Relaxed point defects in SiGe4Sr5Li10O20 (I-4)

Each is one defect in a periodic cell, named by the atoms that it adds and removes. Nearby atoms may have rearranged, and its site needn't be the most stable one. Unless it was free, the lattice is the bulk crystal's, which may come from another functional.

One interstitial Li atom (Ge4Li11O20SiSr5), relaxed in r2SCAN with the lattice free:
41
Lattice="0.0603 0.0449 -6.8656 -5.9002 5.92 -3.4195 5.8868 5.8616 3.3434" pbc="T T T"
O -4.491 6.317 -9.415
Li -3.475 4.769 -8.681
O -2.761 8.484 -7.997
Sr -1.063 3.734 -6.972
Ge -2.351 7.12 -6.932
O 1.07 4.286 -5.873
O -3.736 6.675 -5.906
O -1.017 7.567 -5.835
Li 1.226 2.342 -5.273
Li -3.488 4.745 -5.191
Li 0.07 5.939 -5.18
Li -1.187 9.45 -5.17
O -0.711 2.143 -4.589
O -1.565 4.954 -4.574
O 1.702 6.866 -4.524
O 0.844 9.611 -4.538
Sr 0.04 11.757 -3.592
Ge -1.101 3.578 -3.541
Sr 2.411 4.683 -3.487
Sr -2.335 7.104 -3.49
Ge 1.262 8.236 -3.488
O -2.558 2.947 -2.674
Li 4.217 7.131 -2.72
O 4.769 5.303 -2.643
O -0.134 7.857 -2.45
O 2.706 8.631 -2.514
O 0.214 3.963 -2.397
Li 0.046 5.96 -1.811
Li -1.198 9.499 -1.834
Li 1.216 2.357 -1.731
O 0.488 10.52 -1.194
O 2.836 3.393 -1.121
O -1.926 5.735 -1.149
O 1.911 6.171 -1.035
Li 3.238 7.585 -0.945
O -0.528 1.288 -0.799
Ge 2.355 4.742 -0.061
Si 0.064 11.702 -0.148
Sr 0.935 8.332 -0.008
O 3.766 5.185 0.919
Li 3.51 7.009 1.598
